Relaxed structures: Ag2AsOF5

In Ag2AsOF5, every As atom was replaced by P or Sb. Each began in the structure of Ag2AsOF5, and the atoms and the lattice relaxed within its symmetry.

Ag2AsOF5 (Imm2), relaxed in AM05 (Quantum ESPRESSO):
{"group": "Imm2", "cell": {"a": 6.398, "b": 7.743, "c": 6.518}, "sites": [["Ag", "4d", 0, 0.2462, 0.9884], ["As", "2a", 0, 0, 0.5687], ["F", "2a", 0, 0, 0.2913], ["F", "4c", 0.2101, 0.5, 0.0468], ["F", "4d", 0, 0.2316, 0.548], ["O", "2a", 0, 0, 0.8346]]}

Ag2AsOF5 (Imm2), relaxed in TM (VASP):
{"group": "Imm2", "cell": {"a": 6.136, "b": 7.969, "c": 6.135}, "sites": [["Ag", "4d", 0, 0.2448, 0.0085], ["As", "2a", 0, 0, 0.567], ["F", "2a", 0, 0, 0.2731], ["F", "4c", 0.2028, 0.5, 0.0406], ["F", "4d", 0, 0.2256, 0.5393], ["O", "2a", 0, 0, 0.8444]]}

Ag2POF5 (Imm2), relaxed in PBEsol (our DFT code):
{"group": "Imm2", "cell": {"a": 6.015, "b": 7.696, "c": 6.245}, "sites": [["Ag", "4d", 0, 0.2401, 0.9933], ["F", "2a", 0, 0, 0.2994], ["F", "4c", 0.2183, 0.5, 0.0473], ["F", "4d", 0, 0.2129, 0.5474], ["O", "2a", 0, 0, 0.8191], ["P", "2a", 0, 0, 0.5666]]}

Ag2POF5 (Imm2), relaxed in HSE06 (VASP):
{"group": "Imm2", "cell": {"a": 6.102, "b": 7.784, "c": 6.346}, "sites": [["Ag", "4d", 0, 0.2369, 0.9978], ["F", "2a", 0, 0, 0.304], ["F", "4c", 0.2259, 0.5, 0.0454], ["F", "4d", 0, 0.2096, 0.5461], ["O", "2a", 0, 0, 0.8119], ["P", "2a", 0, 0, 0.5666]]}

Ag2SbOF5 (Imm2), unstable to distortion according to a learned potential, relaxed in PBEsol (our DFT code):
{"group": "Imm2", "cell": {"a": 6.603, "b": 7.677, "c": 6.713}, "sites": [["Ag", "4d", 0, 0.2446, 0.9961], ["F", "2a", 0, 0, 0.2784], ["F", "4c", 0.2008, 0.5, 0.0441], ["F", "4d", 0, 0.2495, 0.5449], ["O", "2a", 0, 0, 0.8464], ["Sb", "2a", 0, 0, 0.566]]}

Ag2SbOF5 (Imm2), unstable to distortion according to a learned potential, relaxed in AM05 (Quantum ESPRESSO):
{"group": "Imm2", "cell": {"a": 6.707, "b": 7.684, "c": 6.852}, "sites": [["Ag", "4d", 0, 0.2459, 0.9904], ["F", "2a", 0, 0, 0.2843], ["F", "4c", 0.2033, 0.5, 0.045], ["F", "4d", 0, 0.2505, 0.5476], ["O", "2a", 0, 0, 0.8435], ["Sb", "2a", 0, 0, 0.5672]]}

Ag2SbOF5 (Imm2), unstable to distortion according to a learned potential, relaxed in HSE06 (VASP):
{"group": "Imm2", "cell": {"a": 6.704, "b": 7.776, "c": 6.833}, "sites": [["Ag", "4d", 0, 0.2416, 0.0014], ["F", "2a", 0, 0, 0.2844], ["F", "4c", 0.2086, 0.5, 0.0414], ["F", "4d", 0, 0.2452, 0.5429], ["O", "2a", 0, 0, 0.839], ["Sb", "2a", 0, 0, 0.5662]]}

Ag2POF5 (Imm2), held on the lattice of Ag2AsOF5, relaxed in r2SCAN (our DFT code):
{"group": "Imm2", "cell": {"a": 6.197, "b": 7.873, "c": 6.275}, "sites": [["Ag", "4d", 0, 0.241, 0.995], ["F", "2a", 0, 0, 0.301], ["F", "4c", 0.2269, 0.5, 0.0459], ["F", "4d", 0, 0.2076, 0.5472], ["O", "2a", 0, 0, 0.8168], ["P", "2a", 0, 0, 0.5671]]}

Ag2POF5 (Imm2), held on the lattice of Ag2AsOF5, relaxed in PBEsol (our DFT code):
{"group": "Imm2", "cell": {"a": 6.273, "b": 7.737, "c": 6.373}, "sites": [["Ag", "4d", 0, 0.2437, 0.9835], ["F", "2a", 0, 0, 0.3075], ["F", "4c", 0.2271, 0.5, 0.0495], ["F", "4d", 0, 0.2114, 0.5513], ["O", "2a", 0, 0, 0.817], ["P", "2a", 0, 0, 0.5683]]}

Ag2POF5 (Imm2), held on the lattice of Ag2AsOF5, relaxed in HSE06 (VASP):
{"group": "Imm2", "cell": {"a": 6.349, "b": 7.847, "c": 6.479}, "sites": [["Ag", "4d", 0, 0.2391, 0.9882], ["F", "2a", 0, 0, 0.3116], ["F", "4c", 0.2349, 0.5, 0.0478], ["F", "4d", 0, 0.2077, 0.5497], ["O", "2a", 0, 0, 0.8098], ["P", "2a", 0, 0, 0.5682]]}
